Relaxed structures from a DFT study of interstitial H at the asymmetric 52.2° grain boundary (3 -4 0)/(2 -11 10) (Σ75) in bcc Mo

They can include metastable forms and reference structures, such as a clean host or a free molecule. Learned potentials proposed many of the starting structures, and made any amorphous part.

The boundary with its guest (H2Mo294), relaxed in r2SCAN:
296
Lattice="9.4523 0 -0.0043 -3.1508 15.7539 -0.0013 2.8248 -1.074 31.357" pbc="T T T"
Mo -1.575 7.877 0
Mo 1.575 7.876 0.005
Mo 4.712 7.873 -0.004
Mo 0.031 5.671 0.308
Mo 3.179 5.676 0.302
Mo 6.328 5.671 0.302
Mo 1.614 3.466 0.609
Mo 4.763 3.465 0.612
Mo 7.913 3.463 0.618
Mo 0.013 1.251 0.933
Mo 3.171 1.252 0.93
Mo 6.312 1.251 0.933
Mo -1.594 14.808 1.268
Mo 1.553 14.809 1.284
Mo 4.701 14.809 1.274
Mo -0.043 12.623 1.59
Mo 3.102 12.615 1.601
Mo 6.254 12.621 1.587
Mo -1.621 10.402 1.888
Mo 1.537 10.404 1.909
Mo 4.683 10.407 1.902
Mo 0.004 8.178 2.201
Mo 3.152 8.179 2.217
Mo 6.287 8.178 2.204
Mo 1.617 5.975 2.533
Mo 4.765 5.989 2.527
Mo 7.919 5.982 2.525
Mo 0.06 3.796 2.805
Mo 3.214 3.804 2.797
Mo 6.363 3.803 2.803
Mo 1.621 1.564 3.088
Mo 4.771 1.564 3.113
Mo 7.906 1.554 3.116
Mo -0.042 15.106 3.523
Mo 3.093 15.11 3.53
Mo 6.253 15.108 3.495
Mo -1.657 12.946 3.795
Mo 1.489 12.973 3.836
Mo 4.641 12.962 3.809
Mo 3.066 10.722 4.09
Mo 6.209 10.747 4.064
Mo -0.085 10.754 4.056
Mo 7.844 8.473 4.343
Mo 1.609 8.454 4.404
Mo 4.703 8.484 4.421
Mo 0.09 6.242 4.807
Mo 3.241 6.27 4.786
Mo 6.4 6.252 4.771
Mo 1.718 4.095 5.026
Mo 4.866 4.125 5.008
Mo 8.018 4.108 5.026
Mo 0.136 1.88 5.164
Mo 3.283 1.893 5.177
Mo 6.41 1.896 5.203
Mo -1.738 15.408 5.73
Mo 4.507 15.368 5.857
Mo 1.378 15.39 6.034
Mo 2.902 13.233 6.113
Mo -0.237 13.255 6.139
Mo 6.103 13.317 6.102
Mo 1.391 11.017 6.202
Mo 4.553 11.105 6.207
Mo 7.669 11.067 6.208
Mo -0.099 8.785 6.32
Mo 6.264 8.749 6.445
Mo 3.165 8.75 6.611
Mo 4.945 6.545 7.128
Mo 8.217 1.891 7.216
Mo 3.471 4.295 7.226
Mo 1.788 6.374 7.238
Mo 8.125 6.585 7.204
Mo 1.987 1.896 7.265
Mo 5.127 2.178 7.332
Mo 0.292 4.167 7.253
Mo 6.655 4.402 7.29
Mo 1.096 8.798 8.388
Mo 7.854 9.456 8.429
Mo 5.228 10.172 8.453
Mo 2.652 11.04 8.454
Mo -0.039 11.679 8.498
Mo 6.783 12.379 8.503
Mo 4.201 13.216 8.495
Mo 1.493 13.905 8.586
Mo -1.146 14.679 8.59
H 4.519 7.805 8.673
Mo 5.685 15.395 8.726
Mo 6.174 0.304 8.933
Mo 3.481 1.012 9.206
Mo 0.718 1.907 9.395
Mo 7.565 2.707 9.449
Mo 2.289 4.094 9.54
Mo 4.942 3.384 9.566
Mo 9.14 4.909 9.656
Mo 6.536 5.596 9.722
Mo 3.944 6.292 9.724
Mo 1.388 6.96 10.103
Mo 8.248 7.715 10.197
Mo 5.627 8.415 10.245
Mo 3.053 9.225 10.425
Mo 0.435 10.006 10.583
Mo 7.266 10.712 10.639
Mo 4.645 11.452 10.68
Mo 2.014 12.214 10.752
Mo -0.64 12.933 10.8
Mo 6.193 13.666 10.862
Mo 3.559 14.391 10.963
Mo 0.903 15.085 11.094
Mo 1.398 0.068 11.231
Mo 8.195 0.802 11.34
Mo 5.569 1.532 11.457
Mo 2.923 2.268 11.591
Mo 9.742 3.032 11.707
Mo 7.115 3.764 11.795
Mo 4.481 4.5 11.871
Mo 1.885 5.216 11.993
Mo 8.705 5.954 12.126
Mo 6.097 6.681 12.202
Mo 3.499 7.428 12.327
Mo 0.885 8.167 12.476
Mo 7.716 8.911 12.571
Mo 5.125 9.645 12.667
Mo 2.521 10.394 12.77
Mo -0.117 11.147 12.877
Mo 6.702 11.885 12.956
Mo 4.081 12.609 13.04
Mo 1.443 13.339 13.137
Mo -1.198 14.075 13.235
Mo 5.616 14.798 13.337
Mo 6.128 -0.232 13.446
Mo 3.495 0.503 13.559
Mo 10.301 1.231 13.668
Mo 7.665 1.964 13.776
Mo 5.04 2.7 13.882
Mo 2.417 3.438 13.987
Mo 9.24 4.174 14.094
Mo 6.612 4.909 14.201
Mo 4.006 5.646 14.301
Mo 1.392 6.382 14.423
Mo 8.22 7.119 14.533
Mo 5.607 7.862 14.637
Mo 3.004 8.604 14.748
Mo 0.383 9.346 14.858
Mo 7.208 10.084 14.965
Mo 4.591 10.824 15.065
Mo 1.97 11.561 15.168
Mo -0.662 12.294 15.268
Mo 6.159 13.026 15.369
Mo 3.526 13.758 15.468
Mo 0.892 14.486 15.573
Mo 7.707 15.214 15.673
Mo 8.221 0.189 15.785
Mo 5.586 0.917 15.89
Mo 2.953 1.648 15.989
Mo 9.774 2.38 16.09
Mo 7.142 3.113 16.19
Mo 4.521 3.85 16.293
Mo 1.904 4.59 16.393
Mo 8.729 5.329 16.5
Mo 6.108 6.071 16.61
Mo 3.505 6.812 16.721
Mo 0.892 7.555 16.825
Mo 7.72 8.293 16.935
Mo 5.106 9.029 17.057
Mo 2.5 9.765 17.157
Mo -0.128 10.5 17.264
Mo 6.695 11.236 17.371
Mo 4.072 11.974 17.476
Mo 1.447 12.711 17.582
Mo -1.189 13.444 17.69
Mo 5.617 14.172 17.799
Mo 2.985 14.906 17.912
Mo 3.496 -0.123 18.021
Mo 10.31 0.599 18.123
Mo 7.669 1.336 18.221
Mo 5.031 2.065 18.318
Mo 2.41 2.79 18.402
Mo 9.23 3.527 18.482
Mo 6.591 4.28 18.588
Mo 3.987 5.03 18.691
Mo 1.396 5.763 18.787
Mo 8.227 6.507 18.882
Mo 5.613 7.247 19.031
Mo 3.016 7.994 19.157
Mo 0.408 8.72 19.232
Mo 7.227 9.458 19.365
Mo 4.631 10.174 19.487
Mo 1.998 10.91 19.563
Mo -0.63 11.643 19.651
Mo 6.189 12.406 19.767
Mo 3.543 13.143 19.901
Mo 0.917 13.873 20.018
Mo 7.715 14.607 20.127
Mo 8.209 -0.411 20.264
Mo 5.553 0.283 20.395
Mo 2.919 1.008 20.496
Mo 9.753 1.742 20.558
Mo 7.099 2.46 20.606
Mo 4.468 3.223 20.678
Mo 1.846 3.962 20.719
Mo 8.677 4.669 20.775
Mo 6.06 5.45 20.933
Mo 3.485 6.26 21.113
Mo 0.864 6.959 21.161
Mo 7.724 7.715 21.255
Mo 5.168 8.382 21.634
Mo 2.576 9.078 21.636
Mo -0.028 9.765 21.702
Mo 6.823 10.58 21.818
Mo 4.171 11.291 21.792
Mo 1.547 11.967 21.909
Mo 8.394 12.768 21.963
Mo 5.631 13.662 22.153
Mo 2.938 14.37 22.425
Mo 3.427 -0.72 22.633
H 4.607 6.875 22.679
Mo 10.259 -0.004 22.768
Mo 7.62 0.769 22.772
Mo 4.911 1.459 22.863
Mo 2.329 2.295 22.855
Mo 9.151 2.996 22.86
Mo 6.46 3.635 22.904
Mo 3.885 4.502 22.905
Mo 1.258 5.219 22.929
Mo 8.016 5.876 22.97
Mo 3.986 12.496 24.026
Mo 7.324 8.301 24.12
Mo 2.457 10.272 24.069
Mo 5.641 10.38 24.132
Mo 8.82 10.507 24.105
Mo 0.895 12.784 24.142
Mo 7.125 12.779 24.093
Mo 0.987 8.09 24.154
Mo 4.167 8.129 24.23
Mo 5.947 5.924 24.747
Mo 2.848 5.925 24.913
Mo 9.211 5.89 25.038
Mo 6.21 1.442 25.245
Mo 9.349 1.419 25.219
Mo 1.443 3.608 25.15
Mo 4.559 3.57 25.151
Mo 7.721 3.657 25.156
Mo 7.734 -0.716 25.324
Mo 3.009 1.358 25.256
Mo 4.605 -0.693 25.501
Mo 10.85 -0.734 25.628
Mo 2.702 12.778 26.155
Mo 5.829 12.781 26.181
Mo 8.977 12.795 26.194
Mo 4.246 10.549 26.35
Mo 1.094 10.566 26.332
Mo 7.394 10.58 26.332
Mo 2.712 8.423 26.587
Mo 5.871 8.404 26.572
Mo 9.023 8.432 26.551
Mo 4.409 6.19 26.937
Mo 1.268 6.202 27.015
Mo 7.503 6.22 26.954
Mo 2.903 3.928 27.294
Mo 9.197 3.92 27.302
Mo 6.046 3.953 27.268
Mo 4.471 1.712 27.549
Mo 7.623 1.701 27.522
Mo 10.77 1.728 27.563
Mo 6.019 -0.435 27.828
Mo 9.154 -0.431 27.835
Mo 2.859 -0.433 27.863
Mo 1.206 13.121 28.242
Mo 4.342 13.111 28.245
Mo 7.491 13.111 28.27
Mo 2.749 10.872 28.555
Mo 5.898 10.871 28.561
Mo 9.052 10.878 28.553
Mo 1.193 8.693 28.833
Mo 4.347 8.685 28.831
Mo 7.495 8.699 28.825
Mo 5.96 6.495 29.141
Mo 2.825 6.496 29.154
Mo 9.108 6.496 29.157
Mo 7.576 4.27 29.449
Mo 4.429 4.267 29.457
Mo 10.733 4.272 29.47
Mo 2.858 2.054 29.771
Mo 6.01 2.06 29.757
Mo 9.155 2.052 29.768
Mo 4.411 -0.135 30.084
Mo 7.559 -0.135 30.074
Mo 10.706 -0.134 30.09
Mo 2.8 13.423 30.425
Mo 5.941 13.423 30.428
Mo 9.099 13.423 30.425
Mo 1.199 11.211 30.741
Mo 4.349 11.21 30.746
Mo 7.498 11.209 30.749
Mo 9.081 9.004 31.05
Mo 2.784 9.004 31.056
Mo 5.933 8.999 31.057

The boundary with its guests taken out again (Mo294), relaxed in r2SCAN:
294
Lattice="9.4523 0 -0.0013 -3.1508 15.7539 0.0041 2.8063 -1.0722 31.3408" pbc="T T T"
Mo -1.575 7.877 0
Mo 1.575 7.876 0.005
Mo 0.03 5.672 0.308
Mo 3.179 5.676 0.3
Mo 6.327 5.672 0.3
Mo 1.614 3.466 0.606
Mo 4.763 3.466 0.61
Mo 7.914 3.464 0.616
Mo 0.013 1.252 0.932
Mo 3.171 1.252 0.928
Mo 6.312 1.252 0.932
Mo -1.594 14.807 1.268
Mo 1.553 14.809 1.284
Mo 4.701 14.809 1.275
Mo -0.043 12.622 1.591
Mo 3.103 12.613 1.603
Mo 6.255 12.619 1.588
Mo -1.621 10.402 1.889
Mo 1.537 10.403 1.91
Mo 4.683 10.406 1.904
Mo 0.005 8.178 2.204
Mo 3.152 8.18 2.218
Mo 6.288 8.177 2.206
Mo 1.618 5.975 2.532
Mo 4.764 5.991 2.527
Mo 7.919 5.981 2.524
Mo 0.06 3.797 2.804
Mo 3.213 3.804 2.795
Mo 6.364 3.805 2.801
Mo 1.621 1.565 3.086
Mo 4.77 1.564 3.11
Mo 7.906 1.554 3.114
Mo -0.042 15.106 3.521
Mo 3.093 15.11 3.53
Mo 6.252 15.108 3.494
Mo -1.658 12.945 3.795
Mo 1.489 12.973 3.837
Mo 4.64 12.962 3.812
Mo 3.067 10.717 4.094
Mo 6.211 10.746 4.068
Mo -0.084 10.752 4.056
Mo 7.845 8.472 4.341
Mo 1.61 8.452 4.404
Mo 4.704 8.487 4.426
Mo 0.088 6.243 4.807
Mo 3.238 6.274 4.783
Mo 6.393 6.255 4.779
Mo 1.718 4.095 5.023
Mo 4.865 4.124 5.004
Mo 8.017 4.109 5.025
Mo 0.136 1.881 5.161
Mo 3.281 1.892 5.174
Mo 6.41 1.898 5.2
Mo -1.738 15.41 5.726
Mo 4.505 15.37 5.858
Mo 1.375 15.39 6.043
Mo 2.902 13.232 6.112
Mo -0.238 13.256 6.135
Mo 6.102 13.319 6.1
Mo 1.394 11.013 6.201
Mo 4.555 11.103 6.212
Mo 7.669 11.068 6.208
Mo -0.096 8.786 6.318
Mo 6.264 8.747 6.456
Mo 3.185 8.735 6.648
Mo 4.957 6.557 7.122
Mo 8.218 1.898 7.213
Mo 3.469 4.297 7.216
Mo 1.809 6.386 7.228
Mo 8.13 6.584 7.201
Mo 1.985 1.899 7.263
Mo 5.123 2.179 7.327
Mo 0.293 4.173 7.25
Mo 6.652 4.408 7.285
Mo 1.094 8.805 8.389
Mo 7.853 9.462 8.426
Mo 5.225 10.164 8.451
Mo 2.649 11.05 8.45
Mo -0.04 11.685 8.495
Mo 6.787 12.392 8.501
Mo 4.203 13.222 8.491
Mo 1.492 13.911 8.583
Mo -1.149 14.683 8.585
Mo 5.684 15.404 8.721
Mo 6.173 0.311 8.93
Mo 3.48 1.019 9.202
Mo 0.716 1.916 9.391
Mo 7.56 2.717 9.444
Mo 2.291 4.107 9.533
Mo 4.941 3.391 9.559
Mo 9.131 4.918 9.65
Mo 6.507 5.618 9.7
Mo 3.931 6.296 9.695
Mo 1.38 6.961 10.095
Mo 8.246 7.723 10.19
Mo 5.623 8.419 10.225
Mo 3.066 9.211 10.398
Mo 0.436 10.012 10.58
Mo 7.261 10.718 10.632
Mo 4.642 11.455 10.672
Mo 2.013 12.216 10.747
Mo -0.641 12.938 10.797
Mo 6.191 13.672 10.858
Mo 3.558 14.397 10.958
Mo 0.901 15.091 11.089
Mo 1.396 0.075 11.225
Mo 8.193 0.809 11.334
Mo 5.566 1.539 11.451
Mo 2.921 2.277 11.584
Mo 9.738 3.04 11.7
Mo 7.109 3.773 11.788
Mo 4.477 4.513 11.858
Mo 1.878 5.226 11.983
Mo 8.696 5.961 12.116
Mo 6.088 6.691 12.188
Mo 3.496 7.437 12.313
Mo 0.882 8.176 12.467
Mo 7.71 8.917 12.562
Mo 5.117 9.651 12.658
Mo 2.518 10.402 12.765
Mo -0.121 11.154 12.87
Mo 6.698 11.891 12.949
Mo 4.079 12.617 13.034
Mo 1.44 13.346 13.132
Mo -1.201 14.082 13.229
Mo 5.613 14.805 13.329
Mo 6.124 -0.224 13.438
Mo 3.492 0.511 13.552
Mo 10.298 1.239 13.66
Mo 7.661 1.972 13.767
Mo 5.035 2.709 13.875
Mo 2.414 3.446 13.979
Mo 9.235 4.182 14.087
Mo 6.607 4.917 14.194
Mo 4 5.655 14.292
Mo 1.388 6.39 14.414
Mo 8.215 7.126 14.523
Mo 5.602 7.868 14.629
Mo 2.999 8.61 14.74
Mo 0.378 9.353 14.85
Mo 7.203 10.09 14.957
Mo 4.588 10.83 15.057
Mo 1.967 11.566 15.16
Mo -0.666 12.301 15.261
Mo 6.155 13.033 15.361
Mo 3.522 13.764 15.46
Mo 0.888 14.492 15.564
Mo 10.853 -0.533 15.669
Mo 8.215 0.196 15.777
Mo 5.581 0.925 15.881
Mo 2.948 1.656 15.98
Mo 9.769 2.388 16.081
Mo 7.137 3.123 16.182
Mo 4.516 3.859 16.285
Mo 1.901 4.598 16.385
Mo 8.726 5.336 16.491
Mo 6.104 6.079 16.602
Mo 3.501 6.82 16.712
Mo 0.888 7.563 16.818
Mo 7.716 8.299 16.928
Mo 5.103 9.034 17.049
Mo 2.497 9.772 17.148
Mo -0.132 10.507 17.255
Mo 6.69 11.243 17.362
Mo 4.068 11.98 17.467
Mo 1.442 12.717 17.574
Mo -1.194 13.45 17.681
Mo 5.612 14.178 17.79
Mo 2.979 14.913 17.903
Mo 3.491 -0.116 18.012
Mo 10.305 0.607 18.113
Mo 7.663 1.343 18.21
Mo 5.025 2.072 18.308
Mo 2.406 2.798 18.393
Mo 9.225 3.535 18.472
Mo 6.585 4.287 18.576
Mo 3.986 5.038 18.684
Mo 1.393 5.772 18.779
Mo 8.221 6.512 18.875
Mo 5.607 7.252 19.029
Mo 3.015 7.998 19.153
Mo 0.408 8.728 19.225
Mo 7.225 9.463 19.358
Mo 4.626 10.176 19.483
Mo 1.994 10.916 19.554
Mo -0.635 11.649 19.642
Mo 6.183 12.412 19.757
Mo 3.537 13.15 19.89
Mo 0.911 13.88 20.007
Mo 7.708 14.614 20.117
Mo 8.203 -0.402 20.253
Mo 5.546 0.292 20.384
Mo 2.912 1.017 20.484
Mo 9.744 1.751 20.545
Mo 7.09 2.473 20.594
Mo 4.461 3.234 20.67
Mo 1.843 3.971 20.709
Mo 8.668 4.677 20.761
Mo 6.038 5.477 20.944
Mo 3.481 6.27 21.117
Mo 0.857 6.966 21.151
Mo 7.724 7.728 21.247
Mo 5.173 8.393 21.646
Mo 2.597 9.071 21.642
Mo -0.027 9.771 21.692
Mo 6.813 10.582 21.808
Mo 4.163 11.298 21.783
Mo 1.544 11.972 21.897
Mo 8.388 12.773 21.95
Mo 5.624 13.669 22.139
Mo 2.93 14.378 22.412
Mo 3.42 -0.715 22.62
Mo 10.252 0.006 22.756
Mo 7.612 0.778 22.759
Mo 2.317 2.297 22.84
Mo 9.143 3.004 22.846
Mo 4.901 1.467 22.851
Mo 6.455 3.639 22.891
Mo 3.879 4.525 22.89
Mo 1.25 5.226 22.916
Mo 8.01 5.884 22.953
Mo 3.98 12.51 24.014
Mo 0.973 8.105 24.14
Mo 7.294 8.303 24.113
Mo 2.451 10.28 24.056
Mo 5.634 10.392 24.125
Mo 8.811 10.515 24.091
Mo 0.886 12.791 24.129
Mo 7.118 12.79 24.079
Mo 4.147 8.132 24.22
Mo 5.918 5.954 24.694
Mo 2.839 5.942 24.885
Mo 9.199 5.903 25.024
Mo 1.435 3.621 25.133
Mo 4.549 3.586 25.13
Mo 7.709 3.676 25.141
Mo 3.002 1.37 25.241
Mo 9.342 1.433 25.206
Mo 6.201 1.457 25.23
Mo 7.728 -0.701 25.298
Mo 4.599 -0.681 25.484
Mo 10.841 -0.721 25.615
Mo 2.693 12.791 26.141
Mo 5.823 12.797 26.168
Mo 8.968 12.808 26.18
Mo 1.086 10.58 26.317
Mo 4.239 10.565 26.338
Mo 7.386 10.594 26.319
Mo 9.016 8.446 26.535
Mo 2.711 8.434 26.562
Mo 5.865 8.415 26.559
Mo 4.4 6.202 26.915
Mo 7.493 6.237 26.937
Mo 1.259 6.217 27.001
Mo 6.037 3.972 27.247
Mo 2.893 3.943 27.274
Mo 9.188 3.936 27.286
Mo 4.464 1.727 27.53
Mo 7.615 1.715 27.504
Mo 10.762 1.744 27.547
Mo 2.851 -0.419 27.847
Mo 6.011 -0.421 27.811
Mo 9.146 -0.417 27.82
Mo 1.197 13.135 28.227
Mo 4.333 13.125 28.231
Mo 7.483 13.124 28.256
Mo 2.74 10.884 28.54
Mo 5.89 10.885 28.547
Mo 9.044 10.892 28.537
Mo 1.184 8.708 28.818
Mo 4.339 8.698 28.814
Mo 7.486 8.714 28.809
Mo 2.816 6.512 29.136
Mo 5.951 6.509 29.123
Mo 9.099 6.51 29.138
Mo 4.421 4.283 29.438
Mo 7.567 4.286 29.431
Mo 10.724 4.287 29.452
Mo 6.001 2.076 29.738
Mo 2.849 2.07 29.753
Mo 9.147 2.067 29.75
Mo 4.403 -0.12 30.067
Mo 7.55 -0.12 30.057
Mo 10.697 -0.119 30.073
Mo 2.792 13.437 30.409
Mo 5.932 13.437 30.413
Mo 9.09 13.437 30.409
Mo 1.19 11.225 30.725
Mo 4.341 11.223 30.731
Mo 7.489 11.223 30.735
Mo 2.776 9.017 31.041
Mo 5.925 9.013 31.041
Mo 9.074 9.017 31.034
Mo 7.528 6.813 31.337
